Relaxed structures from a DFT study of AlN (P63mc); wurtzite structure, under a constant hydrostatic pressure of 8 GPa, in tension along [2-1-10]

They can include metastable forms, forms that only their symmetry keeps from distorting, and reference structures, such as a clean host or a free molecule. Many lattices were held, and may come from another functional.

The crystal (AlN), relaxed in r2SCAN with its tensile strain held at 1% and its other strains free, under a hydrostatic pressure of 8 GPa:
{"group": "Cmc2_1", "cell": {"a": 3.102, "b": 5.302, "c": 4.898}, "sites": [["Al", "4a", 0, 0.3329, 0.9968], ["N", "4a", 0, 0.3321, 0.3802]]}

The crystal (AlN), relaxed in r2SCAN with its tensile strain held at 2.5% and its other strains free, under a hydrostatic pressure of 8 GPa:
{"group": "Cmc2_1", "cell": {"a": 3.148, "b": 5.276, "c": 4.879}, "sites": [["Al", "4a", 0, 0.3322, 0.5041], ["N", "4a", 0, 0.33, 0.1189]]}

The crystal (AlN), relaxed in r2SCAN with its tensile strain held at 5% and its other strains free, under a hydrostatic pressure of 8 GPa:
{"group": "Cmc2_1", "cell": {"a": 3.225, "b": 5.23, "c": 4.846}, "sites": [["Al", "4a", 0, 0.3311, 0.9944], ["N", "4a", 0, 0.3265, 0.3826]]}

The crystal (AlN), relaxed in r2SCAN with its tensile strain held at 7.5% and its other strains free, under a hydrostatic pressure of 8 GPa:
{"group": "Cmc2_1", "cell": {"a": 3.301, "b": 5.179, "c": 4.809}, "sites": [["Al", "4a", 0, 0.1697, 0.0072], ["N", "4a", 0, 0.1775, 0.6158]]}

The crystal (AlN), relaxed in r2SCAN with its tensile strain held at 10% and its other strains free, under a hydrostatic pressure of 8 GPa:
{"group": "Cmc2_1", "cell": {"a": 3.378, "b": 5.128, "c": 4.765}, "sites": [["Al", "4a", 0, 0.3289, 0.9909], ["N", "4a", 0, 0.3187, 0.3861]]}

The crystal (AlN), relaxed in r2SCAN with its tensile strain held at 12.5% and its other strains free, under a hydrostatic pressure of 8 GPa:
{"group": "Cmc2_1", "cell": {"a": 3.455, "b": 5.069, "c": 4.71}, "sites": [["Al", "4a", 0, 0.3277, 0.5115], ["N", "4a", 0, 0.314, 0.1115]]}

The crystal (AlN), relaxed in r2SCAN with its tensile strain held at 15% and its other strains free, under a hydrostatic pressure of 8 GPa:
{"group": "Cmc2_1", "cell": {"a": 3.532, "b": 5.016, "c": 4.593}, "sites": [["Al", "4a", 0, 0.3247, 0.9829], ["N", "4a", 0, 0.3094, 0.3941]]}

The crystal (AlN), relaxed in r2SCAN with its tensile strain held at 14.68% and its other strains free, under a hydrostatic pressure of 8 GPa:
{"group": "Cmc2_1", "cell": {"a": 3.522, "b": 5.022, "c": 4.624}, "sites": [["Al", "4a", 0, 0.3253, 0.5155], ["N", "4a", 0, 0.3103, 0.1075]]}

The crystal (AlN), relaxed in r2SCAN with its tensile strain held at 14.37% and its other strains free, under a hydrostatic pressure of 8 GPa:
{"group": "Cmc2_1", "cell": {"a": 3.512, "b": 5.03, "c": 4.628}, "sites": [["Al", "4a", 0, 0.3256, 0.5154], ["N", "4a", 0, 0.3107, 0.1076]]}

The crystal (AlN), relaxed in r2SCAN with its tensile strain held at 13.75% and its other strains free, under a hydrostatic pressure of 8 GPa:
{"group": "Cmc2_1", "cell": {"a": 3.493, "b": 5.042, "c": 4.657}, "sites": [["Al", "4a", 0, 0.3262, 0.514], ["N", "4a", 0, 0.3118, 0.109]]}

The crystal (AlN), relaxed in PBEsol with its tensile strain held at 1% and its other strains free, under a hydrostatic pressure of 8 GPa:
{"group": "Cmc2_1", "cell": {"a": 3.11, "b": 5.315, "c": 4.902}, "sites": [["Al", "4a", 0, 0.3329, 0.5035], ["N", "4a", 0, 0.332, 0.1195]]}

The crystal (AlN), relaxed in PBEsol with its tensile strain held at 2.5% and its other strains free, under a hydrostatic pressure of 8 GPa:
{"group": "Cmc2_1", "cell": {"a": 3.156, "b": 5.288, "c": 4.882}, "sites": [["Al", "4a", 0, 0.3322, 0.5045], ["N", "4a", 0, 0.3298, 0.1185]]}

The crystal (AlN), relaxed in PBEsol with its tensile strain held at 5% and its other strains free, under a hydrostatic pressure of 8 GPa:
{"group": "Cmc2_1", "cell": {"a": 3.233, "b": 5.24, "c": 4.845}, "sites": [["Al", "4a", 0, 0.169, 0.0062], ["N", "4a", 0, 0.1739, 0.6168]]}

The crystal (AlN), relaxed in PBEsol with its tensile strain held at 7.5% and its other strains free, under a hydrostatic pressure of 8 GPa:
{"group": "Cmc2_1", "cell": {"a": 3.31, "b": 5.186, "c": 4.804}, "sites": [["Al", "4a", 0, 0.17, 0.008], ["N", "4a", 0, 0.1781, 0.615]]}

The crystal (AlN), relaxed in PBEsol with its tensile strain held at 10% and its other strains free, under a hydrostatic pressure of 8 GPa:
{"group": "Cmc2_1", "cell": {"a": 3.387, "b": 5.131, "c": 4.753}, "sites": [["Al", "4a", 0, 0.1716, 0.0102], ["N", "4a", 0, 0.1823, 0.6128]]}

The crystal (AlN), relaxed in PBEsol with its tensile strain held at 13.75% and its other strains free, under a hydrostatic pressure of 8 GPa:
{"group": "Cmc2_1", "cell": {"a": 3.502, "b": 5.045, "c": 4.608}, "sites": [["Al", "4a", 0, 0.3249, 0.5172], ["N", "4a", 0, 0.3105, 0.1058]]}

The crystal (AlN), relaxed in PBEsol with its tensile strain held at 12.5% and its other strains free, under a hydrostatic pressure of 8 GPa:
{"group": "Cmc2_1", "cell": {"a": 3.464, "b": 5.072, "c": 4.668}, "sites": [["Al", "4a", 0, 0.1737, 0.0143], ["N", "4a", 0, 0.1871, 0.6087]]}

The crystal (AlN), relaxed in RPBE with its tensile strain held at 1% and its other strains free, under a hydrostatic pressure of 8 GPa:
{"group": "Cmc2_1", "cell": {"a": 3.138, "b": 5.364, "c": 4.958}, "sites": [["Al", "4a", 0, 0.1671, 0.0031], ["N", "4a", 0, 0.168, 0.6199]]}

The crystal (AlN), relaxed in RPBE with its tensile strain held at 2.5% and its other strains free, under a hydrostatic pressure of 8 GPa:
{"group": "Cmc2_1", "cell": {"a": 3.185, "b": 5.338, "c": 4.94}, "sites": [["Al", "4a", 0, 0.1676, 0.004], ["N", "4a", 0, 0.1701, 0.619]]}

The crystal (AlN), relaxed in RPBE with its tensile strain held at 5% and its other strains free, under a hydrostatic pressure of 8 GPa:
{"group": "Cmc2_1", "cell": {"a": 3.262, "b": 5.291, "c": 4.907}, "sites": [["Al", "4a", 0, 0.1686, 0.4945], ["N", "4a", 0, 0.1736, 0.8825]]}

The crystal (AlN), relaxed in RPBE with its tensile strain held at 7.5% and its other strains free, under a hydrostatic pressure of 8 GPa:
{"group": "Cmc2_1", "cell": {"a": 3.34, "b": 5.24, "c": 4.871}, "sites": [["Al", "4a", 0, 0.1694, 0.493], ["N", "4a", 0, 0.1777, 0.884]]}

The crystal (AlN), relaxed in RPBE with its tensile strain held at 10% and its other strains free, under a hydrostatic pressure of 8 GPa:
{"group": "Cmc2_1", "cell": {"a": 3.418, "b": 5.188, "c": 4.828}, "sites": [["Al", "4a", 0, 0.1707, 0.4912], ["N", "4a", 0, 0.1816, 0.8858]]}

The crystal (AlN), relaxed in RPBE with its tensile strain held at 12.5% and its other strains free, under a hydrostatic pressure of 8 GPa:
{"group": "Cmc2_1", "cell": {"a": 3.495, "b": 5.127, "c": 4.777}, "sites": [["Al", "4a", 0, 0.1718, 0.4891], ["N", "4a", 0, 0.1863, 0.8879]]}

The crystal (AlN), relaxed in RPBE with its tensile strain held at 15.93% and its other strains free, under a hydrostatic pressure of 8 GPa:
{"group": "Cmc2_1", "cell": {"a": 3.602, "b": 5.044, "c": 4.635}, "sites": [["Al", "4a", 0, 0.1756, 0.0176], ["N", "4a", 0, 0.1929, 0.6054]]}

The crystal (AlN), relaxed in RPBE with its tensile strain held at 15.62% and its other strains free, under a hydrostatic pressure of 8 GPa:
{"group": "Cmc2_1", "cell": {"a": 3.592, "b": 5.054, "c": 4.649}, "sites": [["Al", "4a", 0, 0.1751, 0.0169], ["N", "4a", 0, 0.1922, 0.6061]]}

The crystal (AlN), relaxed in RPBE with its tensile strain held at 15% and its other strains free, under a hydrostatic pressure of 8 GPa:
{"group": "Cmc2_1", "cell": {"a": 3.573, "b": 5.068, "c": 4.686}, "sites": [["Al", "4a", 0, 0.1742, 0.0151], ["N", "4a", 0, 0.1909, 0.6079]]}
